Relaxed structures from a DFT study of these cases:
- the reaction O-H* + MoCl5 → O-MoCl4* + HCl at a full inhibitor layer of bis(dimethylamino)dimethylsilane (bound by SiMe2(NMe2)2 + H* → SiC4H12N* + C2H7N; 1.8 per nm²), less one molecule per cell, on amorphous Al2O3 with 7.2 OH per nm²
- the reaction MoCl5 → MoCl4* + Cl* at a full inhibitor layer of bis(dimethylamino)dimethylsilane (bound by SiMe2(NMe2)2 + H* → SiC4H12N* + C2H7N; 1.8 per nm²), less one molecule per cell, on amorphous Al2O3 with 7.2 OH per nm²
- MoCl5 adsorbed on a full inhibitor layer of bis(dimethylamino)dimethylsilane (bound by SiMe2(NMe2)2 + H* → SiC4H12N* + C2H7N; 1.8 per nm²), less one molecule per cell, on amorphous Al2O3 with 7.2 OH per nm²
- the reaction O-[C4H12NSi]* + MoCl5 → O-MoCl4* + [C4H12NSi]Cl at a full inhibitor layer of bis(dimethylamino)dimethylsilane (bound by SiMe2(NMe2)2 + H* → SiC4H12N* + C2H7N; 1.8 per nm²), less one molecule per cell, on amorphous Al2O3 with 7.2 OH per nm²
- MoCl5 adsorbed on a full inhibitor layer of bis(dimethylamino)dimethylsilane (bound by SiMe2(NMe2)2 + H* → SiC4H12N* + C2H7N; 1.8 per nm²) on amorphous Al2O3 with 7.2 OH per nm²
- the reaction O-[C4H12NSi]* + MoCl5 → O-MoCl4* + [C4H12NSi]Cl at a full inhibitor layer of bis(dimethylamino)dimethylsilane (bound by SiMe2(NMe2)2 + H* → SiC4H12N* + C2H7N; 1.8 per nm²) on amorphous Al2O3 with 7.2 OH per nm²
- the reaction O-H* + MoCl5 → O-MoCl4* + HCl at a full inhibitor layer of bis(dimethylamino)dimethylsilane (bound by SiMe2(NMe2)2 + H* → SiC4H12N* + C2H7N; 1.8 per nm²) on amorphous Al2O3 with 7.2 OH per nm²
- the reaction MoCl5 → MoCl5* (between the inhibitors) at a full inhibitor layer of bis(dimethylamino)dimethylsilane (bound by SiMe2(NMe2)2 + H* → SiC4H12N* + C2H7N; 1.8 per nm²) on amorphous Al2O3 with 7.2 OH per nm²

They can include metastable forms and reference structures, such as a clean host or a free molecule. Learned potentials proposed many of the starting structures, and made any amorphous part.

A slab (Al36C8Cl5H36MoN2O61Si2, net moment 1 μB), relaxed in r2SCAN+rVV10 with the first 52 atoms held:
151
Lattice="10.3634 0 0 -0.0736 10.699 0 0 0 30" pbc="T T F"
H 0.559 4.656 6
H 9.607 0.713 6.199
H 5.632 10.403 6.731
O 0.467 5.129 6.829
O 9.748 10.666 6.761
H 9.216 6.821 7.071
O 5.081 10.394 7.52
H 5.85 3.325 7.611
H 1.074 0.032 7.696
O 8.667 6.339 7.703
O 9.895 2.857 7.856
O 7.309 9.059 7.923
O 7.394 1.112 8.008
O 5.21 2.731 8.013
O 2.407 3.369 8.13
Al 9.449 4.684 8.081
Al 1.776 5.05 8.104
O 2.843 6.349 8.106
Al 8.641 10.293 8.097
O 1.708 0.529 8.281
Al 1.059 2.227 8.485
Al 5.694 1.061 8.626
O 7.882 4.029 8.639
O 9.609 8.793 8.656
Al 8.473 2.212 8.85
Al 5.698 9.097 8.78
Al 8.071 7.672 8.858
O 3.776 9.044 9.201
Al 3.864 3.176 9.336
O 0.419 4.942 9.326
O 9.387 0.712 9.424
Al 3.141 7.388 9.432
O 4.031 1.361 9.509
O 6.329 7.542 9.528
Al 2.936 10.63 9.5
O 5.972 10.427 9.972
Al 6.879 4.149 10.114
O 0.801 2.328 10.245
O 5.134 4.168 10.174
Al 10.305 8.272 10.16
O 1.593 7.613 10.329
O 9.011 7.104 10.36
O 7.605 2.534 10.503
O 2.728 4.054 10.619
Al 0.226 0.58 10.739
O 4.096 6.629 10.674
Al 0.954 4.024 10.781
O 1.936 10.629 10.955
O 7.274 5.504 11.122
Al 5.875 6.843 11.183
O 9.971 9.604 11.252
Al 4.009 4.947 11.604
Al 5.881 10.112 11.635
Al 8.896 5.932 11.707
O 10.067 4.551 11.961
Al 8.023 1.791 12.092
Al 1.988 7.279 12.084
O 9.744 1.311 12.205
O 6.364 8.439 12.181
O 4.375 10.523 12.478
O 6.886 0.533 12.571
O 2.474 5.651 12.57
O 5.229 5.977 12.613
O 0.271 7.435 12.676
Al 2.536 10.38 12.708
O 4.501 3.596 12.773
Al 10.085 9.147 12.903
O 2.733 8.516 13.087
O 2.267 1.454 13.253
O 7.649 3.053 13.258
O 8.621 5.917 13.519
O 0.877 10.231 13.548
Al 3.495 2.537 13.733
Al 0.37 1.214 13.752
Al 6.009 3.328 13.78
Al 9.7 4.35 13.832
Al 7.058 8.499 13.853
O 8.804 8.606 13.949
Al 5.308 0.204 14.031
Al 2.26 5.415 14.302
Al 5.137 6.156 14.312
O 5.044 1.899 14.428
O 0.111 2.859 14.417
O 0.554 5.521 14.545
Al 9.952 7.059 14.452
O 2.63 3.729 14.764
O 6.494 7.149 14.803
O 6.546 9.945 14.779
O 9.292 0.798 14.87
O 6.057 4.725 14.865
O 3.503 6.565 14.888
O 3.761 10.033 14.856
H 1.756 3.327 15.01
Al 2.831 8.349 14.999
Al 7.637 5.655 15.113
O 0.985 8.041 15.208
O 8.651 4.197 15.415
Al 8.994 2.455 15.598
Al 7.948 10.618 15.681
H 3.629 10.323 15.776
O 8.87 6.769 15.945
H 0.837 8.305 16.126
O 7.478 1.546 16.326
H 8.58 7.612 16.36
H 4.417 1.249 16.492
Cl 1.764 1.08 16.605
H 0.039 4.723 16.738
H 4.815 4.876 16.828
O 2.99 8.56 16.755
O 8.368 9.387 16.828
H 4.103 3.297 17.125
H 5.157 10.504 17.159
C 4.961 0.85 17.339
O 9.692 2.413 17.302
Cl 1.133 4.637 17.449
C 4.774 4.047 17.538
H 5.391 6.682 17.506
H 8.93 9.626 17.573
Si 6.471 1.838 17.663
H 7.206 5.295 17.654
H 5.913 8.35 17.69
N 6.09 3.495 17.779
C 5.291 7.566 18.133
H 4.291 0.877 18.192
H 0.709 7.833 18.2
Si 3.528 8.166 18.234
C 7.019 4.449 18.338
Mo 0.592 2.13 18.479
H 4.328 4.427 18.461
H 7.983 3.988 18.553
N 2.48 6.936 18.908
H 7.483 0.133 19.131
H 5.717 7.336 19.113
C 1.107 7.367 19.107
C 7.21 1.187 19.228
H 2.768 10.341 19.241
Cl 0.101 0.069 19.313
H 6.636 4.891 19.269
H 0.468 6.513 19.352
Cl 2.655 2.473 19.461
C 3.487 9.561 19.484
H 8.064 1.728 19.624
H 4.463 10.027 19.624
H 1.008 8.099 19.926
H 6.414 1.247 19.978
H 3.992 5.945 19.986
C 2.939 6.211 20.079
H 2.366 5.282 20.203
Cl 9.997 3.258 20.262
H 3.191 9.145 20.453
H 2.817 6.789 21.011

A slab (Al36C8Cl4H35MoN2O61Si2, net moment 1 μB), relaxed in r2SCAN+rVV10 with the first 52 atoms held:
149
Lattice="10.3634 0 0 -0.0736 10.699 0 0 0 30" pbc="T T F"
H 0.559 4.656 6
H 9.607 0.713 6.199
H 5.632 10.403 6.731
O 0.467 5.129 6.829
O 9.748 10.666 6.761
H 9.216 6.821 7.071
O 5.081 10.394 7.52
H 5.85 3.325 7.611
H 1.074 0.032 7.696
O 8.667 6.339 7.703
O 9.895 2.857 7.856
O 7.309 9.059 7.923
O 7.394 1.112 8.008
O 5.21 2.731 8.013
O 2.407 3.369 8.13
Al 9.449 4.684 8.081
Al 1.776 5.05 8.104
O 2.843 6.349 8.106
Al 8.641 10.293 8.097
O 1.708 0.529 8.281
Al 1.059 2.227 8.485
Al 5.694 1.061 8.626
O 7.882 4.029 8.639
O 9.609 8.793 8.656
Al 8.473 2.212 8.85
Al 5.698 9.097 8.78
Al 8.071 7.672 8.858
O 3.776 9.044 9.201
Al 3.864 3.176 9.336
O 0.419 4.942 9.326
O 9.387 0.712 9.424
Al 3.141 7.388 9.432
O 4.031 1.361 9.509
O 6.329 7.542 9.528
Al 2.936 10.63 9.5
O 5.972 10.427 9.972
Al 6.879 4.149 10.114
O 0.801 2.328 10.245
O 5.134 4.168 10.174
Al 10.305 8.272 10.16
O 1.593 7.613 10.329
O 9.011 7.104 10.36
O 7.605 2.534 10.503
O 2.728 4.054 10.619
Al 0.226 0.58 10.739
O 4.096 6.629 10.674
Al 0.954 4.024 10.781
O 1.936 10.629 10.955
O 7.274 5.504 11.122
Al 5.875 6.843 11.183
O 9.971 9.604 11.252
Al 4.009 4.947 11.604
Al 5.87 10.111 11.635
Al 8.897 5.93 11.714
O 10.074 4.549 11.97
Al 8.008 1.802 12.091
Al 1.991 7.284 12.081
O 9.733 1.319 12.209
O 6.362 8.453 12.201
O 4.379 10.552 12.493
O 6.873 0.533 12.581
O 2.48 5.662 12.567
O 5.234 5.97 12.613
O 0.279 7.426 12.669
Al 2.544 10.399 12.677
O 4.493 3.589 12.782
Al 10.11 9.136 12.903
O 2.735 8.541 13.07
O 2.286 1.46 13.243
O 7.608 3.079 13.209
O 8.626 5.913 13.526
O 0.89 10.248 13.53
Al 0.387 1.232 13.727
Al 3.507 2.535 13.776
Al 6 3.354 13.781
Al 9.711 4.36 13.852
Al 7.08 8.53 13.878
O 8.826 8.606 13.946
Al 5.394 0.231 14.019
Al 2.262 5.427 14.301
Al 5.141 6.172 14.312
O 0.174 2.878 14.425
O 5.071 1.906 14.467
Al 9.95 7.055 14.47
O 0.561 5.528 14.57
O 2.61 3.744 14.747
O 6.502 7.161 14.79
O 6.651 10.012 14.816
O 9.385 0.835 14.934
H 1.694 3.362 14.903
O 6.025 4.733 14.901
O 3.504 6.581 14.875
O 3.974 9.912 14.89
Al 2.846 8.349 14.965
Al 7.636 5.643 15.124
O 0.983 8.072 15.176
O 8.613 4.149 15.376
Al 9.126 2.489 15.7
Al 8.054 10.626 15.746
H 3.945 10.08 15.846
O 8.858 6.754 15.946
H 0.837 8.388 16.079
Cl 2.216 1.029 16.337
H 8.573 7.603 16.36
O 7.741 1.52 16.578
O 2.944 8.558 16.729
O 8.439 9.314 16.809
H 4.793 2.124 16.939
O 10.074 2.636 17.31
H 5.768 4.241 17.338
H 5.455 6.802 17.266
H 5.097 0.456 17.431
H 5.919 8.491 17.421
H 9.06 9.502 17.522
H 7.161 5.312 17.647
H 0.964 6.913 17.648
C 5.206 1.504 17.731
C 5.375 7.678 17.911
Cl 2.611 3.748 17.97
Si 6.987 1.828 18.071
Mo 1.104 2.014 18.107
C 6.495 4.547 18.088
Si 3.584 8.135 18.153
H 4.61 1.65 18.632
N 7.26 3.431 18.582
Cl 0.438 10.503 18.642
C 1.271 6.749 18.682
N 2.718 6.764 18.798
H 5.898 7.459 18.845
H 5.955 5.048 18.901
H 0.887 5.769 18.983
H 3.391 10.499 18.952
H 7.327 10.316 19.056
H 8.993 4.496 19.152
H 0.781 7.506 19.32
C 7.569 0.648 19.375
C 3.516 9.524 19.419
C 8.227 3.836 19.582
H 8.615 0.738 19.661
H 8.73 2.975 20.016
H 4.439 9.553 20.005
C 3.137 6.327 20.121
H 2.685 9.395 20.116
H 4.225 6.346 20.204
H 6.961 0.82 20.268
H 2.804 5.3 20.303
Cl 1.093 2.386 20.379
H 7.732 4.383 20.394
H 2.725 6.96 20.924

A slab (Al36C8H36N2O61Si2), relaxed in r2SCAN+rVV10 with the first 52 atoms held:
145
Lattice="10.3634 0 0 -0.0736 10.699 0 0 0 27.5" pbc="T T F"
H 0.559 4.656 6
H 9.607 0.713 6.199
H 5.632 10.403 6.731
O 0.467 5.129 6.829
O 9.748 10.666 6.761
H 9.216 6.821 7.071
O 5.081 10.394 7.52
H 5.85 3.325 7.611
H 1.074 0.032 7.696
O 8.667 6.339 7.703
O 9.895 2.857 7.856
O 7.309 9.059 7.923
O 7.394 1.112 8.008
O 5.21 2.731 8.013
O 2.407 3.369 8.13
Al 9.449 4.684 8.081
Al 1.776 5.05 8.104
O 2.843 6.349 8.106
Al 8.641 10.293 8.097
O 1.708 0.529 8.281
Al 1.059 2.227 8.485
Al 5.694 1.061 8.626
O 7.882 4.029 8.639
O 9.609 8.793 8.656
Al 8.473 2.212 8.85
Al 5.698 9.097 8.78
Al 8.071 7.672 8.858
O 3.776 9.044 9.201
Al 3.864 3.176 9.336
O 0.419 4.942 9.326
O 9.387 0.712 9.424
Al 3.141 7.388 9.432
O 4.031 1.361 9.509
O 6.329 7.542 9.528
Al 2.936 10.63 9.5
O 5.972 10.427 9.972
Al 6.879 4.149 10.114
O 0.801 2.328 10.245
O 5.134 4.168 10.174
Al 10.305 8.272 10.16
O 1.593 7.613 10.329
O 9.011 7.104 10.36
O 7.605 2.534 10.503
O 2.728 4.054 10.619
Al 0.226 0.58 10.739
O 4.096 6.629 10.674
Al 0.954 4.024 10.781
O 1.936 10.629 10.955
O 7.274 5.504 11.122
Al 5.875 6.843 11.183
O 9.971 9.604 11.252
Al 4.009 4.947 11.604
Al 5.879 10.117 11.642
Al 8.892 5.934 11.702
O 10.056 4.546 11.952
Al 8.009 1.812 12.088
Al 1.991 7.263 12.083
O 9.738 1.325 12.213
O 6.365 8.453 12.205
O 4.383 10.534 12.506
O 6.881 0.547 12.581
O 2.476 5.643 12.569
O 5.236 5.97 12.617
O 0.272 7.415 12.659
Al 2.548 10.394 12.689
O 4.509 3.566 12.764
Al 10.1 9.117 12.894
O 2.723 8.535 13.069
O 7.624 3.114 13.179
O 2.312 1.421 13.335
O 8.615 5.918 13.511
O 0.872 10.228 13.535
Al 0.393 1.208 13.713
Al 3.494 2.588 13.83
Al 6.008 3.34 13.775
Al 9.68 4.361 13.81
Al 7.069 8.524 13.89
O 8.818 8.598 13.94
Al 5.358 0.236 14.041
O 0.317 2.92 14.323
Al 2.273 5.351 14.315
Al 5.133 6.155 14.318
O 5.073 1.913 14.496
O 0.552 5.514 14.539
Al 9.958 7.041 14.456
H 1.253 3.249 14.647
O 2.64 3.738 14.813
O 6.492 7.155 14.812
O 6.636 10.018 14.812
O 9.406 0.937 14.945
O 6.047 4.724 14.9
O 3.493 6.571 14.861
Al 2.835 8.328 14.942
O 3.913 9.951 14.918
Al 7.642 5.62 15.093
O 0.966 8.064 15.194
O 8.654 4.125 15.335
Al 8.055 10.677 15.7
Al 9.156 2.512 15.89
O 8.854 6.733 15.942
H 3.943 10.038 15.885
H 0.747 8.377 16.098
H 8.543 7.588 16.316
O 7.651 1.543 16.527
O 3.058 8.496 16.707
O 8.505 9.383 16.761
H 4.563 1.24 16.924
H 9.398 9.354 17.13
H 0.995 5.947 17.181
O 10.169 2.58 17.287
H 0.43 3.302 17.364
H 4.419 3.459 17.42
H 5.17 5.048 17.369
H 2.695 5.518 17.434
H 5.311 10.52 17.617
H 1.759 10.614 17.687
C 5.164 0.884 17.763
C 1.854 6.084 17.845
Si 6.751 1.844 17.922
C 5.109 4.117 17.948
H 7.477 5.341 18.004
Si 2.328 7.888 18.008
N 6.42 3.515 18.082
N 0.807 8.794 18.169
H 0.177 0.106 18.259
C 1.025 10.231 18.399
H 8.394 3.978 18.647
C 7.403 4.434 18.624
H 4.561 0.969 18.67
H 1.605 5.643 18.814
H 4.673 4.367 18.927
H 9.982 7.218 18.908
H 7.917 0.139 19.238
C 10.239 8.247 19.163
H 9.313 8.828 19.177
C 7.789 1.221 19.33
H 8.782 1.673 19.31
H 4.318 7.522 19.401
H 1.388 10.437 19.416
C 3.418 8.135 19.5
H 7.139 4.762 19.64
H 3.739 9.175 19.591
H 0.291 8.267 20.182
H 7.324 1.429 20.297
H 2.925 7.847 20.432

A slab (Al36C8Cl5H36MoN2O61Si2, net moment 1 μB), relaxed in r2SCAN+rVV10 with the first 52 atoms held:
151
Lattice="10.3634 0 0 -0.0736 10.699 0 0 0 30" pbc="T T F"
H 0.559 4.656 6
H 9.607 0.713 6.199
H 5.632 10.403 6.731
O 0.467 5.129 6.829
O 9.748 10.666 6.761
H 9.216 6.821 7.071
O 5.081 10.394 7.52
H 5.85 3.325 7.611
H 1.074 0.032 7.696
O 8.667 6.339 7.703
O 9.895 2.857 7.856
O 7.309 9.059 7.923
O 7.394 1.112 8.008
O 5.21 2.731 8.013
O 2.407 3.369 8.13
Al 9.449 4.684 8.081
Al 1.776 5.05 8.104
O 2.843 6.349 8.106
Al 8.641 10.293 8.097
O 1.708 0.529 8.281
Al 1.059 2.227 8.485
Al 5.694 1.061 8.626
O 7.882 4.029 8.639
O 9.609 8.793 8.656
Al 8.473 2.212 8.85
Al 5.698 9.097 8.78
Al 8.071 7.672 8.858
O 3.776 9.044 9.201
Al 3.864 3.176 9.336
O 0.419 4.942 9.326
O 9.387 0.712 9.424
Al 3.141 7.388 9.432
O 4.031 1.361 9.509
O 6.329 7.542 9.528
Al 2.936 10.63 9.5
O 5.972 10.427 9.972
Al 6.879 4.149 10.114
O 0.801 2.328 10.245
O 5.134 4.168 10.174
Al 10.305 8.272 10.16
O 1.593 7.613 10.329
O 9.011 7.104 10.36
O 7.605 2.534 10.503
O 2.728 4.054 10.619
Al 0.226 0.58 10.739
O 4.096 6.629 10.674
Al 0.954 4.024 10.781
O 1.936 10.629 10.955
O 7.274 5.504 11.122
Al 5.875 6.843 11.183
O 9.971 9.604 11.252
Al 4.009 4.947 11.604
Al 5.894 10.108 11.638
Al 8.885 5.928 11.707
O 10.061 4.562 11.945
Al 8.019 1.819 12.09
Al 1.994 7.263 12.076
O 9.74 1.309 12.212
O 6.393 8.453 12.204
O 4.399 10.52 12.51
O 6.879 0.556 12.576
O 2.492 5.658 12.583
O 5.235 5.977 12.622
O 4.531 3.564 12.749
O 0.294 7.444 12.689
Al 2.558 10.421 12.673
Al 10.101 9.14 12.898
O 2.74 8.553 13.034
O 7.639 3.131 13.169
O 2.342 1.419 13.337
O 8.632 5.922 13.522
O 0.889 10.232 13.545
Al 0.394 1.214 13.723
Al 3.516 2.596 13.831
Al 6.024 3.353 13.766
Al 9.692 4.363 13.819
Al 7.092 8.524 13.896
Al 5.411 0.256 14.007
O 8.843 8.63 13.977
O 0.359 2.939 14.232
Al 2.29 5.362 14.334
Al 5.159 6.153 14.33
O 5.099 1.913 14.476
O 0.57 5.52 14.547
Al 9.986 7.048 14.468
H 1.259 3.25 14.613
O 2.696 3.763 14.807
O 6.521 7.149 14.795
Al 2.851 8.347 14.849
O 6.651 10.023 14.803
O 9.387 0.965 14.932
O 6.063 4.72 14.913
O 3.516 6.622 14.869
O 3.914 9.919 14.942
Al 7.666 5.628 15.13
O 1.052 8.049 15.236
O 8.671 4.109 15.353
Al 8.079 10.661 15.717
O 8.892 6.746 15.936
H 3.95 10.138 15.882
Al 9.149 2.501 15.957
H 0.897 8.066 16.196
H 8.617 7.594 16.355
O 7.686 1.497 16.598
O 8.57 9.35 16.746
O 3.062 8.467 16.779
H 4.87 2.84 16.901
O 0.02 2.495 17.146
H 4.678 1.133 17.282
H 0.465 3.304 17.4
H 6.367 4.612 17.571
C 5.081 2.081 17.653
H 8.514 9.459 17.698
Cl 3.623 5.168 17.917
Si 6.883 1.879 18.047
H 7.981 5.249 17.999
Cl 5.707 7.631 17.978
Mo 3.368 7.422 18.127
C 7.134 4.637 18.347
Cl 1.06 6.961 18.397
H 4.528 2.332 18.561
H 0.271 0.663 18.724
N 7.571 3.298 18.688
H 6.608 10.235 18.76
H -0.044 9.604 18.861
C 7.116 0.443 19.192
H 6.7 5.154 19.212
H 1.501 10.312 19.31
C 0.414 10.474 19.33
H 8.163 0.254 19.44
H 9.468 3.875 19.404
C 8.592 3.297 19.721
H 9.172 7.828 19.7
H 8.924 2.283 19.942
H 6.593 0.626 20.135
Cl 3.443 8.399 20.154
H 7.687 8.656 20.226
H 8.21 3.746 20.647
C 8.619 8.2 20.565
N 10.288 10.649 20.69
H 0.683 1.934 20.783
H 8.359 7.331 21.173
C 0.722 1.013 21.373
H 1.781 0.755 21.519
Si 9.616 9.367 21.612
H 0.283 1.219 22.35
Cl 0.751 8.207 22.511
H 7.924 0.043 22.652
C 8.618 10.056 23.018
H 8.122 9.239 23.547
H 9.235 10.583 23.745

A slab (Al36C4Cl5H25MoNO61Si, net moment 1 μB), relaxed in r2SCAN+rVV10 with the first 52 atoms held:
134
Lattice="10.3634 0 0 -0.0736 10.699 0 0 0 27.5" pbc="T T F"
H 0.559 4.656 6
H 9.607 0.713 6.199
H 5.632 10.403 6.731
O 0.467 5.129 6.829
O 9.748 10.666 6.761
H 9.216 6.821 7.071
O 5.081 10.394 7.52
H 5.85 3.325 7.611
H 1.074 0.032 7.696
O 8.667 6.339 7.703
O 9.895 2.857 7.856
O 7.309 9.059 7.923
O 7.394 1.112 8.008
O 5.21 2.731 8.013
O 2.407 3.369 8.13
Al 9.449 4.684 8.081
Al 1.776 5.05 8.104
O 2.843 6.349 8.106
Al 8.641 10.293 8.097
O 1.708 0.529 8.281
Al 1.059 2.227 8.485
Al 5.694 1.061 8.626
O 7.882 4.029 8.639
O 9.609 8.793 8.656
Al 8.473 2.212 8.85
Al 5.698 9.097 8.78
Al 8.071 7.672 8.858
O 3.776 9.044 9.201
Al 3.864 3.176 9.336
O 0.419 4.942 9.326
O 9.387 0.712 9.424
Al 3.141 7.388 9.432
O 4.031 1.361 9.509
O 6.329 7.542 9.528
Al 2.936 10.63 9.5
O 5.972 10.427 9.972
Al 6.879 4.149 10.114
O 0.801 2.328 10.245
O 5.134 4.168 10.174
Al 10.305 8.272 10.16
O 1.593 7.613 10.329
O 9.011 7.104 10.36
O 7.605 2.534 10.503
O 2.728 4.054 10.619
Al 0.226 0.58 10.739
O 4.096 6.629 10.674
Al 0.954 4.024 10.781
O 1.936 10.629 10.955
O 7.274 5.504 11.122
Al 5.875 6.843 11.183
O 9.971 9.604 11.252
Al 4.009 4.947 11.604
Al 5.92 10.113 11.646
Al 8.88 5.945 11.711
O 10.05 4.551 11.953
Al 8.035 1.8 12.072
Al 1.98 7.267 12.086
O 9.769 1.334 12.218
O 6.375 8.421 12.186
O 4.407 10.523 12.488
O 6.977 0.501 12.551
O 2.466 5.644 12.566
O 5.234 5.967 12.62
O 0.25 7.446 12.671
Al 2.565 10.37 12.697
O 4.518 3.559 12.762
Al 10.076 9.148 12.901
O 2.739 8.518 13.064
O 7.649 3.066 13.213
O 2.306 1.428 13.311
O 8.609 5.959 13.521
O 0.891 10.217 13.53
Al 0.437 1.203 13.699
Al 3.486 2.591 13.812
Al 6.016 3.309 13.777
Al 9.672 4.396 13.797
Al 7.041 8.46 13.868
O 8.784 8.718 13.991
Al 5.251 0.181 14.081
Al 2.274 5.361 14.317
Al 5.139 6.116 14.327
O 0.276 2.904 14.377
Al 9.963 7.037 14.436
O 5.044 1.885 14.489
O 0.555 5.511 14.526
H 1.234 3.259 14.678
O 2.597 3.724 14.788
O 6.54 9.942 14.764
O 6.041 4.683 14.902
O 3.503 6.566 14.866
O 6.481 7.126 14.853
O 3.757 10.009 14.902
O 9.469 0.869 14.958
Al 2.83 8.329 14.958
O 0.974 8.04 15.166
O 8.672 4.152 15.313
Al 7.618 5.62 15.267
Al 8.041 10.571 15.538
Al 9.054 2.489 15.698
O 8.898 6.805 15.908
H 3.681 10.41 15.85
O 7.525 1.53 16.139
H 0.893 8.123 16.127
H 8.632 7.644 16.342
H 2.26 1.717 16.618
H 6.793 1.801 16.697
O 2.861 8.4 16.745
H 1.518 0.105 16.787
O 8.501 9.444 16.784
C 2.209 0.819 17.247
H 4.556 2.066 17.266
O 9.778 2.687 17.342
H 5.857 8.956 17.316
N 3.539 0.223 17.378
H 10.282 1.96 17.726
H 8.102 9.487 17.654
Cl 7.275 5.05 17.798
C 4.49 1.189 17.92
H 5.476 0.729 18.003
Cl 0.195 5.451 18.037
Si 3.498 9.23 17.96
H 1.806 1.123 18.225
C 5.285 8.786 18.234
H 5.355 7.718 18.457
H 4.207 1.544 18.92
Mo 9.16 3.959 18.957
H 5.757 9.326 19.06
H 1.432 9.307 19.32
Cl 7.632 2.271 19.381
C 2.48 9.057 19.504
H 2.509 8.027 19.869
Cl 0.43 2.829 20.128
H 2.843 9.703 20.308
Cl 8.616 5.185 20.781

A slab (Al36C4Cl5H25MoNO61Si, net moment 1 μB), relaxed in r2SCAN+rVV10 with the first 52 atoms held:
134
Lattice="10.3634 0 0 -0.0736 10.699 0 0 0 27.5" pbc="T T F"
H 0.559 4.656 6
H 9.607 0.713 6.199
H 5.632 10.403 6.731
O 0.467 5.129 6.829
O 9.748 10.666 6.761
H 9.216 6.821 7.071
O 5.081 10.394 7.52
H 5.85 3.325 7.611
H 1.074 0.032 7.696
O 8.667 6.339 7.703
O 9.895 2.857 7.856
O 7.309 9.059 7.923
O 7.394 1.112 8.008
O 5.21 2.731 8.013
O 2.407 3.369 8.13
Al 9.449 4.684 8.081
Al 1.776 5.05 8.104
O 2.843 6.349 8.106
Al 8.641 10.293 8.097
O 1.708 0.529 8.281
Al 1.059 2.227 8.485
Al 5.694 1.061 8.626
O 7.882 4.029 8.639
O 9.609 8.793 8.656
Al 8.473 2.212 8.85
Al 5.698 9.097 8.78
Al 8.071 7.672 8.858
O 3.776 9.044 9.201
Al 3.864 3.176 9.336
O 0.419 4.942 9.326
O 9.387 0.712 9.424
Al 3.141 7.388 9.432
O 4.031 1.361 9.509
O 6.329 7.542 9.528
Al 2.936 10.63 9.5
O 5.972 10.427 9.972
Al 6.879 4.149 10.114
O 0.801 2.328 10.245
O 5.134 4.168 10.174
Al 10.305 8.272 10.16
O 1.593 7.613 10.329
O 9.011 7.104 10.36
O 7.605 2.534 10.503
O 2.728 4.054 10.619
Al 0.226 0.58 10.739
O 4.096 6.629 10.674
Al 0.954 4.024 10.781
O 1.936 10.629 10.955
O 7.274 5.504 11.122
Al 5.875 6.843 11.183
O 9.971 9.604 11.252
Al 4.009 4.947 11.604
Al 5.902 10.119 11.644
Al 8.887 5.939 11.702
O 10.055 4.546 11.957
Al 8.021 1.802 12.078
Al 1.981 7.268 12.088
O 9.759 1.339 12.214
O 6.368 8.433 12.185
O 4.397 10.533 12.492
O 6.953 0.507 12.555
O 2.464 5.644 12.567
O 5.235 5.962 12.616
O 0.255 7.431 12.671
Al 2.557 10.375 12.7
O 4.5 3.569 12.777
Al 10.08 9.133 12.899
O 2.732 8.523 13.069
O 7.614 3.079 13.194
O 2.293 1.428 13.313
O 8.61 5.942 13.508
O 0.878 10.217 13.536
Al 0.411 1.201 13.706
Al 3.477 2.583 13.816
Al 5.999 3.314 13.788
Al 9.692 4.383 13.803
Al 7.049 8.497 13.863
O 8.799 8.653 13.978
Al 5.268 0.19 14.08
Al 2.267 5.37 14.316
Al 5.127 6.133 14.32
O 0.285 2.903 14.393
O 5.037 1.89 14.494
O 0.548 5.514 14.539
Al 9.951 7.046 14.463
H 1.275 3.262 14.665
O 2.576 3.723 14.79
O 6.482 7.14 14.806
O 6.573 9.973 14.778
O 9.421 0.89 14.937
O 6.038 4.704 14.909
O 3.497 6.566 14.863
O 3.793 9.995 14.908
Al 2.836 8.336 14.966
Al 7.627 5.631 15.112
O 0.973 8.035 15.185
O 8.65 4.148 15.297
Al 8.03 10.614 15.622
Al 9.08 2.504 15.744
O 8.849 6.745 15.931
H 3.737 10.385 15.869
H 0.915 8.099 16.149
O 7.579 1.558 16.265
H 8.575 7.576 16.371
H 2.317 1.679 16.484
H 1.577 0.066 16.598
O 2.879 8.388 16.748
O 8.465 9.405 16.783
H 6.957 1.84 16.943
C 2.218 0.786 17.115
H 0.485 3.121 17.186
H 4.559 2.054 17.276
O 9.996 2.682 17.303
N 3.542 0.21 17.36
H 5.876 8.947 17.55
H 8.617 9.652 17.698
H 1.717 1.086 18.043
C 4.442 1.198 17.951
Si 3.452 9.234 17.987
H 5.42 0.751 18.134
Cl 7.277 3.998 18.214
C 5.207 8.781 18.399
Cl 10.232 5.331 18.606
H 5.247 7.714 18.635
H 4.066 1.581 18.908
Mo 9.313 3.324 19.241
H 1.302 9.398 19.203
Cl 8.408 1.178 19.343
H 5.606 9.32 19.262
C 2.325 9.111 19.459
H 2.293 8.086 19.834
Cl 0.946 2.523 20.061
H 2.653 9.755 20.28
Cl 8.647 4.047 21.26
